Relaxed structures: Cmcm ZrSi2(021) on P-62m CaAgP(10-10)

4 cells of ZrSi2(021) on 4 of CaAgP(10-10), with [100] along [1-210]; the film is strained by +1.0% and −4.9% in the plane and +1.7% along its normal. The learned potential PET-MAD placed the film on the substrate, for up to three pairs of terminations. DFT then relaxed up to 6 Å on each side of the interface, with the rest of the substrate held and the rest of the film rigid, and the same atoms of each slab alone.

The strained slab of Cmcm ZrSi2(021) alone (64 Si and 32 Zr atoms), relaxed in r2SCAN+rVV10:
96
Lattice="0 7.004 0 -16.6913 0 0 0 0 25.6" pbc="T T F"
Si -4.173 1.703 6.614
Si -12.519 3.454 6.614
Si -4.173 5.205 6.614
Si -12.519 6.956 6.615
Si -8.066 1.702 7.03
Si -16.411 3.454 7.03
Si -8.066 5.205 7.03
Si -16.411 6.955 7.03
Zr -10.693 1.703 7.737
Zr -2.348 3.454 7.737
Zr -10.693 5.205 7.737
Zr -2.348 6.955 7.737
Zr -14.321 1.703 7.886
Zr -5.976 3.454 7.886
Zr -14.321 5.205 7.886
Zr -5.976 6.956 7.886
Si -0.371 1.702 8.624
Si -8.717 3.454 8.624
Si -0.371 5.205 8.624
Si -8.717 6.955 8.624
Si -4.026 1.703 8.94
Si -12.371 3.454 8.94
Si -4.026 5.205 8.94
Si -12.371 6.956 8.94
Si -6.151 1.703 9.937
Si -14.497 3.454 9.937
Si -6.151 5.205 9.937
Si -14.497 6.956 9.937
Si -9.612 1.702 10.318
Si -1.266 3.453 10.318
Si -9.612 5.204 10.318
Si -1.266 6.955 10.318
Zr -12.345 1.703 11.001
Zr -3.999 3.454 11.001
Zr -12.345 5.205 11.001
Zr -3.999 6.956 11.001
Zr -16.012 1.702 11.294
Zr -7.666 3.453 11.294
Zr -16.012 5.204 11.294
Zr -7.666 6.955 11.294
Si -2.04 1.702 11.98
Si -10.386 3.453 11.98
Si -2.04 5.204 11.98
Si -10.386 6.955 11.98
Si -5.551 1.704 12.308
Si -13.896 3.455 12.308
Si -5.551 5.206 12.308
Si -13.896 6.957 12.308
Si -7.728 1.702 13.302
Si -16.073 3.453 13.302
Si -7.728 5.204 13.302
Si -16.073 6.955 13.302
Si -11.241 1.699 13.631
Si -2.895 3.45 13.631
Si -11.241 5.201 13.631
Si -2.895 6.952 13.631
Zr -13.957 1.702 14.319
Zr -5.612 3.453 14.319
Zr -13.957 5.204 14.319
Zr -5.612 6.955 14.319
Zr -0.953 1.701 14.581
Zr -9.299 3.452 14.581
Zr -0.953 5.203 14.581
Zr -9.299 6.954 14.581
Si -3.663 1.702 15.272
Si -12.009 3.453 15.272
Si -3.663 5.204 15.272
Si -12.009 6.955 15.272
Si -7.13 1.702 15.67
Si -15.476 3.453 15.67
Si -7.13 5.204 15.67
Si -15.476 6.955 15.67
Si -9.31 1.701 16.647
Si -0.965 3.452 16.647
Si -9.31 5.203 16.647
Si -0.965 6.954 16.647
Si -12.928 1.698 16.984
Si -4.582 3.449 16.984
Si -12.928 5.2 16.984
Si -4.582 6.951 16.984
Zr -15.655 1.699 17.737
Zr -7.309 3.45 17.737
Zr -15.655 5.201 17.737
Zr -7.309 6.952 17.737
Zr -2.613 1.7 17.866
Zr -10.958 3.451 17.866
Zr -2.613 5.202 17.866
Zr -10.958 6.953 17.866
Si -5.229 1.699 18.548
Si -13.574 3.45 18.548
Si -5.229 5.201 18.548
Si -13.574 6.952 18.548
Si -9.131 1.7 18.982
Si -0.786 3.451 18.982
Si -9.131 5.202 18.982
Si -0.786 6.953 18.982

The interface (48 Ag, 48 Ca, 48 P, 64 Si and 32 Zr atoms), relaxed in r2SCAN+rVV10:
240
Lattice="0 7.004 0 -16.6913 0 0 0 0 50.4" pbc="T T F"
Ag -14.606 1.207 6.918
Ag -10.433 1.207 6.918
Ag -6.261 1.207 6.918
Ag -2.088 1.207 6.918
P -14.605 3.642 7.184
P -10.432 3.642 7.184
P -6.259 3.642 7.184
P -2.086 3.642 7.184
Ca -12.518 5.488 7.443
Ca -8.345 5.488 7.443
Ca -4.172 5.488 7.443
Ca 0.001 5.488 7.443
Ca -12.52 2.212 8.727
Ca -8.347 2.212 8.727
Ca -4.175 2.212 8.727
Ca -0.002 2.212 8.727
P -14.606 6.979 9.127
P -10.433 6.979 9.127
P -6.26 6.979 9.127
P -2.087 6.979 9.127
Ag -14.61 4.417 9.674
Ag -10.437 4.417 9.674
Ag -6.264 4.417 9.674
Ag -2.091 4.417 9.674
Ca -12.52 6.405 11.144
Ca -8.347 6.405 11.144
Ca -4.174 6.405 11.144
Ca -0.001 6.405 11.144
Ag -14.604 1.753 11.175
Ag -10.431 1.753 11.175
Ag -6.259 1.753 11.175
Ag -2.086 1.753 11.175
P -12.517 3.528 11.241
P -8.344 3.528 11.241
P -4.171 3.528 11.241
P 0.002 3.528 11.241
Ag -14.605 4.381 12.686
Ag -10.432 4.381 12.686
Ag -6.259 4.381 12.686
Ag -2.086 4.381 12.686
P -14.605 0 13.185
P -10.432 0 13.185
P -6.259 0 13.185
P -2.086 0 13.185
Ca -12.518 2.057 13.665
Ca -8.346 2.057 13.665
Ca -4.173 2.057 13.665
Ca 0 2.057 13.665
Ca -12.518 5.559 14.727
Ca -8.346 5.559 14.727
Ca -4.173 5.559 14.727
Ca 0 5.559 14.727
P -14.605 3.502 15.207
P -10.432 3.502 15.207
P -6.259 3.502 15.207
P -2.086 3.502 15.207
Ag -14.605 0.879 15.706
Ag -10.432 0.879 15.706
Ag -6.259 0.879 15.706
Ag -2.086 0.879 15.706
P -12.518 0 17.229
P -8.346 0 17.229
P -4.173 0 17.229
P 0 0 17.229
Ca -12.518 2.889 17.229
Ca -8.346 2.889 17.229
Ca -4.173 2.889 17.229
Ca 0 2.889 17.229
Ag -14.605 5.245 17.229
Ag -10.432 5.245 17.229
Ag -6.259 5.245 17.229
Ag -2.086 5.245 17.229
Ag -14.605 0.879 18.752
Ag -10.432 0.879 18.752
Ag -6.259 0.879 18.752
Ag -2.086 0.879 18.752
P -14.605 3.502 19.251
P -10.432 3.502 19.251
P -6.259 3.502 19.251
P -2.086 3.502 19.251
Ca -12.518 5.559 19.731
Ca -8.346 5.559 19.731
Ca -4.173 5.559 19.731
Ca 0 5.559 19.731
Ca -12.518 2.057 20.792
Ca -8.346 2.057 20.792
Ca -4.173 2.057 20.792
Ca 0 2.057 20.792
P -14.605 0 21.273
P -10.432 0 21.273
P -6.259 0 21.273
P -2.086 0 21.273
Ag -14.605 4.381 21.772
Ag -10.432 4.381 21.772
Ag -6.259 4.381 21.772
Ag -2.086 4.381 21.772
Ag -14.605 1.744 23.294
Ag -10.432 1.744 23.294
Ag -6.259 1.744 23.294
Ag -2.086 1.744 23.294
P -12.518 3.502 23.294
P -8.346 3.502 23.294
P -4.173 3.502 23.294
P 0 3.502 23.294
Ca -12.518 6.391 23.294
Ca -8.346 6.391 23.294
Ca -4.173 6.391 23.294
Ca 0 6.391 23.294
Ag -14.585 4.375 24.832
Ag -10.472 4.386 24.821
Ag -6.256 4.382 24.815
Ag -2.073 4.369 24.817
P -6.272 0.008 25.296
P -14.579 6.982 25.322
P -10.458 6.995 25.302
P -2.074 6.994 25.291
Ca -4.186 2.044 25.802
Ca -0.002 2.022 25.803
Ca -12.512 2.05 25.761
Ca -8.32 2.066 25.766
Ca -8.376 5.526 26.836
Ca -4.166 5.549 26.826
Ca -16.677 5.528 26.86
Ca -12.553 5.567 26.975
P -10.466 3.467 27.344
P -14.561 3.421 27.37
P -6.283 3.511 27.356
P -2.097 3.502 27.353
Ag -14.635 0.841 27.824
Ag -10.253 0.825 27.761
Ag -2.146 0.82 27.812
Ag -6.281 0.948 27.863
Ag -6.291 5.484 29.142
P -16.585 0.03 29.28
Ca -0.149 2.8 29.278
P -8.517 6.905 29.349
P -4.162 7.002 29.262
Ca -12.286 2.609 29.368
Ca -8.426 2.905 29.391
Ca -4.141 2.881 29.355
Ag -14.622 4.856 29.444
Ag -10.61 5.348 29.369
Ag -2.036 5.335 29.422
P -12.87 6.774 30.018
Si -14.899 6.709 31.105
Si -6.295 1.604 31.191
Si -14.651 2.995 31.23
Si -6.291 4.348 31.258
Si -10.142 1.497 31.626
Si -1.863 3.104 31.671
Si -10.083 4.658 31.709
Si -1.726 6.466 31.722
Zr -4.424 6.562 32.04
Zr -8.054 6.607 32.212
Zr -12.8 1.279 32.349
Zr -12.765 4.848 32.251
Zr -16.453 1.305 32.509
Zr -16.407 4.792 32.534
Zr -4.437 3.042 32.615
Zr -8.118 3.056 32.739
Si -10.757 6.583 33.139
Si -2.48 1.258 33.223
Si -10.89 3.061 33.332
Si -2.477 4.817 33.293
Si -6.104 1.238 33.517
Si -14.379 3.087 33.546
Si -6.098 4.893 33.522
Si -14.392 6.531 33.526
Si -8.195 1.217 34.579
Si -16.523 3.063 34.573
Si -8.19 4.901 34.581
Si -16.515 6.551 34.556
Si -11.689 1.287 34.936
Si -11.696 4.836 34.908
Si -3.355 6.565 34.919
Si -3.309 3.054 35.02
Zr -14.413 1.297 35.6
Zr -6.066 3.057 35.594
Zr -14.422 4.812 35.619
Zr -6.07 6.565 35.643
Zr -1.377 1.29 35.89
Zr -9.724 3.065 35.893
Zr -1.375 4.815 35.908
Zr -9.755 6.561 35.903
Si -4.112 1.306 36.598
Si -12.457 3.057 36.598
Si -4.112 4.808 36.598
Si -12.457 6.559 36.598
Si -7.622 1.308 36.926
Si -15.968 3.059 36.926
Si -7.622 4.81 36.926
Si -15.968 6.561 36.926
Si -9.799 1.305 37.92
Si -1.454 3.056 37.92
Si -9.799 4.807 37.92
Si -1.454 6.558 37.92
Si -13.313 1.302 38.249
Si -4.967 3.053 38.249
Si -13.313 4.804 38.249
Si -4.967 6.555 38.249
Zr -16.029 1.305 38.937
Zr -7.684 3.056 38.937
Zr -16.029 4.807 38.937
Zr -7.684 6.558 38.937
Zr -3.025 1.304 39.199
Zr -11.37 3.055 39.199
Zr -3.025 4.806 39.199
Zr -11.37 6.557 39.199
Si -5.735 1.305 39.89
Si -14.081 3.056 39.89
Si -5.735 4.807 39.89
Si -14.081 6.558 39.89
Si -9.202 1.305 40.288
Si -0.857 3.056 40.288
Si -9.202 4.807 40.288
Si -0.857 6.558 40.288
Si -11.382 1.304 41.265
Si -3.036 3.055 41.265
Si -11.382 4.806 41.265
Si -3.036 6.557 41.265
Si -15 1.302 41.602
Si -6.654 3.053 41.602
Si -15 4.803 41.602
Si -6.654 6.554 41.602
Zr -1.035 1.302 42.355
Zr -9.381 3.053 42.355
Zr -1.035 4.804 42.355
Zr -9.381 6.555 42.355
Zr -4.684 1.304 42.484
Zr -13.03 3.055 42.484
Zr -4.684 4.806 42.484
Zr -13.03 6.557 42.484
Si -7.3 1.303 43.166
Si -15.646 3.054 43.166
Si -7.3 4.805 43.166
Si -15.646 6.556 43.166
Si -11.203 1.304 43.6
Si -2.857 3.055 43.6
Si -11.203 4.806 43.6
Si -2.857 6.557 43.6

The interface (48 Ag, 48 Ca, 48 P, 64 Si and 32 Zr atoms), relaxed in r2SCAN+rVV10:
240
Lattice="0 7.004 0 -16.6913 0 0 0 0 50.4" pbc="T T F"
Ca -12.52 1.841 6.649
Ca -8.348 1.841 6.649
Ca -4.175 1.841 6.649
Ca -0.002 1.841 6.649
P -14.608 0.095 7.102
P -10.435 0.095 7.102
P -6.262 0.095 7.102
P -2.089 0.095 7.102
Ag -14.61 4.626 7.736
Ag -10.437 4.626 7.736
Ag -6.264 4.626 7.736
Ag -2.091 4.626 7.736
P -12.518 3.505 9.027
P -8.345 3.505 9.027
P -4.172 3.505 9.027
P 0 3.505 9.027
Ag -14.607 1.778 9.125
Ag -10.434 1.778 9.125
Ag -6.261 1.778 9.125
Ag -2.088 1.778 9.125
Ca -12.521 6.436 9.057
Ca -8.348 6.436 9.057
Ca -4.176 6.436 9.057
Ca -0.003 6.436 9.057
Ag -14.606 4.391 10.64
Ag -10.433 4.391 10.64
Ag -6.26 4.391 10.64
Ag -2.087 4.391 10.64
P -14.606 0.011 11.143
P -10.433 0.011 11.143
P -6.261 0.011 11.143
P -2.088 0.011 11.143
Ca -12.518 2.057 11.59
Ca -8.346 2.057 11.59
Ca -4.173 2.057 11.59
Ca 0 2.057 11.59
Ca -12.518 5.559 12.651
Ca -8.346 5.559 12.651
Ca -4.173 5.559 12.651
Ca 0 5.559 12.651
P -14.605 3.502 13.132
P -10.432 3.502 13.132
P -6.259 3.502 13.132
P -2.086 3.502 13.132
Ag -14.605 0.879 13.63
Ag -10.432 0.879 13.63
Ag -6.259 0.879 13.63
Ag -2.086 0.879 13.63
P -12.518 0 15.153
P -8.346 0 15.153
P -4.173 0 15.153
P 0 0 15.153
Ca -12.518 2.889 15.153
Ca -8.346 2.889 15.153
Ca -4.173 2.889 15.153
Ca 0 2.889 15.153
Ag -14.605 5.245 15.153
Ag -10.432 5.245 15.153
Ag -6.259 5.245 15.153
Ag -2.086 5.245 15.153
Ag -14.605 0.879 16.676
Ag -10.432 0.879 16.676
Ag -6.259 0.879 16.676
Ag -2.086 0.879 16.676
P -14.605 3.502 17.175
P -10.432 3.502 17.175
P -6.259 3.502 17.175
P -2.086 3.502 17.175
Ca -12.518 5.559 17.656
Ca -8.346 5.559 17.656
Ca -4.173 5.559 17.656
Ca 0 5.559 17.656
Ca -12.518 2.057 18.717
Ca -8.346 2.057 18.717
Ca -4.173 2.057 18.717
Ca 0 2.057 18.717
P -14.605 0 19.197
P -10.432 0 19.197
P -6.259 0 19.197
P -2.086 0 19.197
Ag -14.605 4.381 19.696
Ag -10.432 4.381 19.696
Ag -6.259 4.381 19.696
Ag -2.086 4.381 19.696
Ag -14.605 1.744 21.219
Ag -10.432 1.744 21.219
Ag -6.259 1.744 21.219
Ag -2.086 1.744 21.219
P -12.518 3.502 21.219
P -8.346 3.502 21.219
P -4.173 3.502 21.219
P 0 3.502 21.219
Ca -12.518 6.391 21.219
Ca -8.346 6.391 21.219
Ca -4.173 6.391 21.219
Ca 0 6.391 21.219
Ag -14.605 4.381 22.742
Ag -10.432 4.381 22.742
Ag -6.259 4.381 22.742
Ag -2.086 4.381 22.742
P -14.605 0 23.241
P -10.432 0 23.241
P -6.259 0 23.241
P -2.086 0 23.241
Ca -12.518 2.057 23.721
Ca -8.346 2.057 23.721
Ca -4.173 2.057 23.721
Ca 0 2.057 23.721
Ca -12.55 5.538 24.745
Ca -16.688 5.551 24.755
Ca -8.331 5.56 24.803
Ca -4.171 5.57 24.814
P -14.603 3.505 25.271
P -10.441 3.474 25.291
P -6.276 3.488 25.289
P -2.096 3.508 25.275
Ag -14.607 0.923 25.738
Ag -10.471 0.874 25.72
Ag -2.09 0.888 25.746
Ag -6.216 0.87 25.801
P -0.011 0.103 27.132
Ag -10.441 5.344 27.09
P -12.5 0.041 27.167
Ag -2.092 5.338 27.225
Ag -14.61 5.392 27.161
Ca -8.453 2.736 27.266
Ca -4.134 2.862 27.261
Ag -6.304 5.381 27.254
P -4.118 0.041 27.376
Ca -12.485 2.853 27.368
Ca -0.058 2.909 27.355
P -8.434 6.926 27.443
Ag -14.61 1.097 28.774
P -6.315 3.36 28.966
P -14.646 3.8 29.113
P -1.982 3.657 29.358
Ag -6.58 0.827 29.523
Ag -2.869 1.157 29.536
P -10.701 3.202 29.608
Ca -4.186 5.315 29.642
Ca -12.392 5.631 29.583
Ca -0.051 5.817 29.576
Ag -9.614 0.88 29.706
Ca -8.462 5.047 29.692
Si -6.207 3.018 31.24
Si -14.635 0.863 31.315
Si -14.578 4.481 31.302
Si -6.323 6.162 31.457
Si -1.864 4.442 31.665
Si -1.784 0.844 31.776
Si -9.978 2.866 31.751
Si -10.132 6.297 31.806
Zr -4.483 1.008 32.488
Zr -12.773 2.76 32.469
Zr -8.037 1.02 32.613
Zr -16.4 2.724 32.603
Zr -4.454 4.485 32.737
Zr -16.429 6.206 32.746
Zr -12.809 6.24 32.66
Zr -8.059 4.519 32.86
Si -10.786 1.03 33.348
Si -2.445 2.699 33.306
Si -10.816 4.503 33.4
Si -2.503 6.248 33.416
Si -14.432 1.006 33.677
Si -6.101 2.722 33.718
Si -14.417 4.452 33.732
Si -6.064 6.298 33.775
Si -16.531 1.001 34.722
Si -16.535 4.442 34.726
Si -8.171 2.709 34.763
Si -8.194 6.323 34.759
Si -3.348 0.98 35.085
Si -11.701 2.756 35.067
Si -11.69 6.266 35.124
Si -3.326 4.48 35.153
Zr -6.083 1.005 35.821
Zr -14.429 2.738 35.783
Zr -6.08 4.494 35.8
Zr -14.435 6.245 35.775
Zr -9.724 4.497 36.048
Zr -9.754 1.01 36.075
Zr -1.39 2.732 36.051
Zr -1.379 6.243 36.058
Si -12.464 0.994 36.766
Si -4.119 2.745 36.766
Si -12.464 4.496 36.766
Si -4.119 6.247 36.766
Si -15.975 0.996 37.094
Si -7.629 2.747 37.094
Si -15.975 4.498 37.094
Si -7.629 6.249 37.094
Si -1.46 0.993 38.088
Si -9.806 2.744 38.088
Si -1.46 4.495 38.088
Si -9.806 6.246 38.088
Si -4.974 0.991 38.417
Si -13.319 2.741 38.417
Si -4.974 4.492 38.417
Si -13.319 6.244 38.417
Zr -7.69 0.993 39.105
Zr -16.036 2.744 39.105
Zr -7.69 4.495 39.105
Zr -16.036 6.246 39.105
Zr -11.377 0.992 39.367
Zr -3.031 2.743 39.367
Zr -11.377 4.494 39.367
Zr -3.031 6.245 39.367
Si -14.088 0.993 40.058
Si -5.742 2.744 40.058
Si -14.088 4.495 40.058
Si -5.742 6.246 40.058
Si -0.863 0.993 40.456
Si -9.209 2.744 40.456
Si -0.863 4.495 40.456
Si -9.209 6.246 40.456
Si -3.043 0.993 41.433
Si -11.389 2.744 41.433
Si -3.043 4.495 41.433
Si -11.389 6.245 41.433
Si -6.661 0.99 41.77
Si -15.006 2.741 41.77
Si -6.661 4.492 41.77
Si -15.006 6.243 41.77
Zr -9.387 0.991 42.523
Zr -1.042 2.742 42.523
Zr -9.387 4.493 42.523
Zr -1.042 6.244 42.523
Zr -13.037 0.992 42.652
Zr -4.691 2.743 42.652
Zr -13.037 4.494 42.652
Zr -4.691 6.245 42.652
Si -15.652 0.991 43.334
Si -7.307 2.742 43.334
Si -15.652 4.493 43.334
Si -7.307 6.244 43.334
Si -2.864 0.992 43.768
Si -11.21 2.743 43.768
Si -2.864 4.494 43.768
Si -11.21 6.245 43.768
